Relaxed surfaces of RbSc4O2B6 (R-3m)

Miller indices refer to the conventional cell with roughly a = 3.2 Å, c = 51.3 Å. A slab's termination, or an adsorbate's site, needn't be the most stable one. Unless it was free, the lattice is the bulk crystal's, which may come from another functional.

A (0001) slab (12 B, 4 O, 2 Rb and 8 Sc atoms), relaxed in r2SCAN+rVV10 with the first 16 atoms held:
26
Lattice="3.159 0 0 0 5.4715 0 0 0 32.9469" pbc="T T F"
B 0 0 12.946
B 1.579 2.736 12.946
B 0 1.824 13.01
B 1.579 4.56 13.01
Sc 1.579 0.912 14.71
Sc 0 3.648 14.71
B 0 0 16.476
B 0 1.824 16.471
B 1.579 2.736 16.476
B 1.579 4.56 16.471
Sc 1.579 0.912 18.236
Sc 0 3.648 18.236
B 0 0 19.936
B 1.579 2.736 19.936
B 0 1.824 20.001
B 1.579 4.56 20.001
Rb 0 0.075 8.018
O 0 1.794 10.143
O 1.579 4.593 10.088
Sc 1.579 0.921 11.149
Sc 0 3.635 11.067
Sc 1.579 0.903 21.798
Sc 0 3.661 21.88
O 0 0.03 22.804
O 1.579 2.702 22.859
Rb 0 1.749 24.929

A (10-17) slab (30 B, 10 O, 5 Rb and 20 Sc atoms), relaxed in r2SCAN+rVV10 with the first 23 atoms held:
65
Lattice="3.159 0 0 -1.5795 18.2029 0 0 0 28.5628" pbc="T T F"
B 0 9.463 11.985
B 1.579 16.969 12.095
B 1.579 9.843 12.816
B 0 17.349 12.927
Sc 0 11.755 13.074
Sc 0 1.143 13.153
B 1.579 13.728 13.309
O 1.579 2.479 13.626
Rb 0 4.784 13.737
O 1.579 7.089 13.847
B 0 14.043 14.165
Sc 0 8.426 14.321
Sc 1.579 16.016 14.4
B 1.579 10.422 14.547
B 0 17.928 14.657
B 0 10.802 15.378
B 0 0.106 15.489
Sc 1.579 12.714 15.636
Sc 1.579 2.102 15.715
B 0 14.688 15.871
O 0 3.439 16.188
Rb 1.579 5.744 16.299
O 0 8.049 16.409
Rb 0 2.897 7.783
Sc 0 9.931 8.009
Sc 1.579 17.397 8.174
O 1.579 0.491 8.405
B 1.579 11.688 8.409
O 1.579 5.265 8.689
Sc 0 6.455 9.129
B 0 12.103 9.08
Sc 1.579 14.093 9.259
B 1.579 8.56 9.49
B 0 15.999 9.588
B 0 8.877 10.252
B 1.579 16.408 10.372
Sc 1.579 0.199 10.586
Sc 1.579 10.801 10.586
B 0 12.813 10.763
Rb 1.579 3.751 10.963
O 0 1.502 11.053
O 0 6.128 11.221
B 1.579 13.118 11.604
Sc 1.579 7.437 11.732
Sc 0 15.061 11.84
B 1.579 14.971 16.693
Sc 1.579 9.335 16.868
Sc 0 16.982 16.896
B 0 11.326 17.122
B 0 0.694 17.252
B 1.579 11.737 17.924
B 1.579 1.024 18.046
Sc 0 13.701 18.224
Sc 0 3.297 18.308
B 1.579 15.646 18.359
O 1.579 4.514 18.609
B 0 16.024 19.03
O 1.579 8.91 19.071
Sc 0 10.169 19.3
Rb 0 6.593 19.633
Sc 1.579 17.681 19.57
B 1.579 12.221 19.739
B 1.579 1.616 19.838
B 0 1.773 20.206
B 0 12.31 20.205

A (01-12) slab (48 B, 16 O, 8 Rb and 32 Sc atoms), relaxed in r2SCAN+rVV10 with the first 38 atoms held:
104
Lattice="6.318 0 0 0 17.1442 0 0 0 26.781" pbc="T T F"
B 1.579 16.468 11.577
B 4.738 16.468 11.577
O 0 10.001 11.802
O 3.159 10.001 11.802
B 1.579 2.764 11.945
B 4.738 2.764 11.945
B 0 12.925 12.115
B 3.159 12.925 12.115
O 1.579 5.688 12.258
O 4.738 5.688 12.258
B 0 16.365 12.483
B 3.159 16.365 12.483
Sc 1.579 10.983 12.825
Sc 4.738 10.983 12.825
B 0 2.731 12.859
B 3.159 2.731 12.859
Sc 1.579 14.518 13.203
Sc 4.738 14.518 13.203
Rb 0 7.699 13.39
Rb 3.159 7.699 13.39
Sc 1.579 0.88 13.578
Sc 4.738 0.88 13.578
B 0 12.666 13.922
B 3.159 12.666 13.922
Sc 1.579 4.415 13.956
Sc 4.738 4.415 13.956
B 0 16.177 14.298
B 3.159 16.177 14.298
O 1.579 9.71 14.523
O 4.738 9.71 14.523
B 0 2.473 14.666
B 3.159 2.473 14.666
B 1.579 12.634 14.836
B 4.738 12.634 14.836
O 0 5.397 14.978
O 3.159 5.397 14.978
B 1.579 16.074 15.204
B 4.738 16.074 15.204
Rb 0 10.695 6.872
Sc 1.58 1.395 8.191
Sc 4.738 1.395 8.191
Sc 1.579 4.774 8.563
Sc 4.739 4.774 8.563
B 0 13.196 8.927
B 3.159 13.183 8.923
B 0 16.981 9.025
B 3.159 16.982 9.025
O 1.538 10.185 9.151
O 4.78 10.185 9.151
B 0 2.949 9.29
B 3.159 2.949 9.291
O 0 5.794 9.334
O 3.159 5.792 9.333
B 1.579 13.18 9.336
B 4.739 13.18 9.336
B 1.579 16.75 9.776
B 4.739 16.75 9.776
Sc 3.159 10.998 9.926
Sc 0 11.045 10.046
B 1.579 3.01 10.151
B 4.738 3.01 10.151
Rb 1.58 7.881 10.261
Rb 4.738 7.881 10.261
Sc 0 14.929 10.488
Sc 3.159 14.931 10.483
Sc 0 1.197 10.954
Sc 3.159 1.196 10.953
Sc 0 4.686 11.248
Sc 3.159 4.686 11.247
B 1.581 12.981 11.23
B 4.737 12.981 11.23
Sc 0 10.712 15.534
Sc 3.159 10.712 15.532
B 1.578 2.417 15.551
B 4.74 2.417 15.551
Sc 0 14.202 15.828
Sc 3.159 14.201 15.827
Sc 0 0.467 16.298
Sc 3.159 0.469 16.293
Rb 1.579 7.517 16.52
Rb 4.739 7.517 16.52
B 1.58 12.388 16.63
B 4.738 12.388 16.63
Sc 3.159 4.353 16.734
Sc 0 4.4 16.855
B 1.58 15.792 17.005
B 4.738 15.792 17.005
B 1.58 2.218 17.445
B 4.738 2.218 17.445
O 0 9.606 17.448
O 3.159 9.604 17.447
B 0 12.449 17.49
B 3.159 12.449 17.491
O 1.621 5.213 17.63
O 4.697 5.213 17.63
B 0 15.56 17.756
B 3.159 15.561 17.756
B 0 2.215 17.858
B 3.159 2.201 17.854
Sc 1.58 10.624 18.218
Sc 4.738 10.624 18.218
Sc 1.579 14.003 18.59
Sc 4.739 14.003 18.59
Rb 3.159 4.703 19.908

A (10-11) slab (24 B, 8 O, 4 Rb and 16 Sc atoms), relaxed in r2SCAN+rVV10:
52
Lattice="3.159 0 0 -1.5795 17.0713 0 0 0 27.3956" pbc="T T F"
Sc 0 1.973 8.311
Sc 0 5.398 8.295
Rb 0 8.962 8.62
O 1.579 6.541 8.909
B 1.579 3.651 9.229
B 1.579 0.526 9.313
B 0 13.676 9.607
B 1.579 13.72 10.007
B 0 0.366 10.083
B 0 3.784 10.081
O 1.579 10.566 10.301
Sc 1.579 5.566 10.928
Sc 0 11.645 10.924
Sc 0 15.673 10.921
Sc 1.579 2.085 11.086
O 0 6.597 11.781
B 0 0.274 11.917
B 0 3.741 11.932
B 1.579 13.78 11.871
Rb 1.579 8.728 12.228
B 0 13.86 12.736
B 1.579 0.281 12.802
B 1.579 3.824 12.83
O 0 10.933 12.923
Sc 0 2.079 13.737
Sc 0 5.644 13.673
Sc 1.579 12.012 13.723
Sc 1.579 15.577 13.658
O 1.579 6.722 14.472
B 1.579 0.304 14.593
B 0 13.832 14.565
B 1.579 3.796 14.66
Rb 0 8.928 15.168
B 0 0.311 15.478
B 0 3.876 15.525
B 1.579 13.915 15.463
O 1.579 11.059 15.615
Sc 0 15.571 16.309
Sc 1.579 1.982 16.475
Sc 1.579 6.011 16.472
Sc 0 12.09 16.468
O 0 7.09 17.094
B 0 0.219 17.312
B 1.579 13.872 17.315
B 0 3.936 17.389
B 1.579 3.979 17.788
B 1.579 0.058 18.082
B 0 14.005 18.167
O 0 11.115 18.487
Rb 1.579 8.694 18.776
Sc 1.579 12.258 19.1
Sc 1.579 15.683 19.085

A (1 0 -1 10) slab (30 B, 10 O, 5 Rb and 20 Sc atoms), relaxed in r2SCAN+rVV10 with the first 26 atoms held:
65
Lattice="3.159 0 0 0 19.3328 0 0 0 27.9902" pbc="T T F"
O 1.579 5.513 11.776
B 1.579 16.851 11.916
Sc 0 18.86 11.876
Rb 0 3.214 11.972
B 1.579 8.91 12.028
Sc 0 6.901 12.068
O 1.579 0.915 12.168
B 0 9.397 12.801
Sc 1.579 11.326 12.803
B 0 13.313 12.775
B 1.579 13.738 13.581
Sc 0 15.725 13.552
B 1.579 17.655 13.555
O 0 6.804 14.188
Sc 1.579 0.818 14.288
B 0 18.142 14.328
Rb 1.579 4.505 14.384
B 0 10.2 14.44
Sc 1.579 8.191 14.48
O 0 2.205 14.58
B 1.579 10.687 15.213
Sc 0 12.616 15.216
B 1.579 14.604 15.187
B 0 15.029 15.994
Sc 1.579 17.016 15.965
B 0 18.945 15.967
B 0 11.081 8.249
B 1.579 11.278 8.64
Sc 0 13.421 8.635
B 1.579 15.175 8.941
Rb 1.579 1.876 8.982
O 0 4.267 9.411
B 0 15.6 9.587
Sc 1.579 17.543 9.557
Sc 1.579 5.522 9.693
O 0 18.892 9.664
B 0 7.584 9.847
B 1.579 12.08 10.344
B 1.579 8.043 10.351
Sc 0 9.986 10.372
B 0 12.46 11.134
Sc 1.579 14.44 11.195
B 0 16.383 11.184
O 1.579 8.125 16.648
B 1.579 0.062 16.728
Sc 0 2.146 16.68
B 1.579 11.455 16.841
Sc 0 9.465 16.94
O 1.579 3.524 16.996
Rb 0 5.896 16.954
Sc 1.579 13.902 17.546
B 0 11.973 17.587
B 0 15.895 17.593
B 1.579 16.276 18.349
B 1.579 0.925 18.415
Sc 0 18.289 18.399
B 0 1.391 18.914
Sc 1.579 3.463 19.097
O 0 9.491 19.147
Sc 1.579 10.867 19.228
B 0 12.832 19.191
O 0 4.717 19.416
B 1.579 13.314 19.829
Rb 1.579 7.162 19.904
Sc 0 15.12 19.986

A (11-20) slab (42 B, 14 O, 7 Rb and 28 Sc atoms), relaxed in r2SCAN+rVV10 with the first 39 atoms held:
91
Lattice="5.4715 0 0 1.8238 17.0469 0 0 0 25.377" pbc="T T F"
B 1.824 0.003 11.109
Sc 5.472 1.763 11.109
B 1.824 3.463 11.109
B 3.648 3.528 11.109
Sc 5.472 5.318 11.109
O 1.824 6.404 11.109
Rb 3.648 8.523 11.109
O 5.472 10.643 11.109
Sc 1.824 11.729 11.109
B 3.648 13.519 11.109
B 5.472 13.584 11.109
Sc 1.824 15.284 11.109
B 5.472 17.044 11.109
B 4.56 0.003 12.688
Sc 2.736 1.763 12.688
B 0.912 3.528 12.688
B 4.56 3.463 12.688
Sc 2.736 5.318 12.688
O 4.56 6.404 12.688
Rb 0.912 8.523 12.688
O 2.736 10.643 12.688
Sc 4.56 11.729 12.688
B 6.383 13.519 12.688
B 2.736 13.584 12.688
Sc 4.56 15.284 12.688
B 2.736 17.044 12.688
B 1.824 0.003 14.268
Sc 5.472 1.763 14.268
B 1.824 3.463 14.268
B 3.648 3.528 14.268
Sc 5.472 5.318 14.268
O 1.824 6.404 14.268
Rb 3.648 8.523 14.268
O 5.472 10.643 14.268
Sc 1.824 11.729 14.268
B 3.648 13.519 14.268
B 5.472 13.584 14.268
Sc 1.824 15.284 14.268
B 5.472 17.044 14.268
Rb 3.648 8.523 7.161
Sc 5.476 1.749 7.889
Sc 1.82 15.297 7.889
Sc 5.614 5.202 7.972
O 1.669 6.431 8.004
O 5.627 10.616 8.004
Sc 1.682 11.844 7.972
B 1.92 0.009 8.134
B 1.946 3.474 8.138
B 3.566 3.527 8.147
B 3.73 13.519 8.147
B 5.349 13.573 8.138
B 5.376 17.038 8.134
Rb 0.912 8.523 9.348
Sc 2.75 5.432 9.44
O 4.578 6.374 9.412
O 2.717 10.672 9.412
Sc 4.545 11.615 9.44
B 0.891 0.001 9.524
B 4.58 -0.001 9.524
B 4.587 3.452 9.532
B 2.709 13.595 9.532
Sc 2.746 1.755 9.586
B 0.905 3.527 9.552
B 6.39 13.52 9.552
Sc 4.549 15.292 9.586
Sc 2.746 1.755 15.791
B 0.905 3.527 15.825
B 4.587 3.452 15.844
B 6.39 13.52 15.825
B 2.709 13.595 15.844
Sc 4.549 15.292 15.791
B 0.891 0.001 15.853
B 4.58 -0.001 15.853
Sc 2.75 5.432 15.937
Sc 4.545 11.615 15.937
O 4.578 6.374 15.965
Rb 0.912 8.523 16.029
O 2.717 10.672 15.965
B 1.92 0.009 17.243
B 1.946 3.474 17.239
B 3.566 3.527 17.23
B 3.73 13.519 17.23
B 5.349 13.573 17.239
B 5.376 17.038 17.243
Sc 5.614 5.202 17.405
O 1.669 6.431 17.373
O 5.627 10.616 17.373
Sc 1.682 11.844 17.405
Sc 5.476 1.749 17.488
Sc 1.82 15.297 17.488
Rb 3.648 8.523 18.216
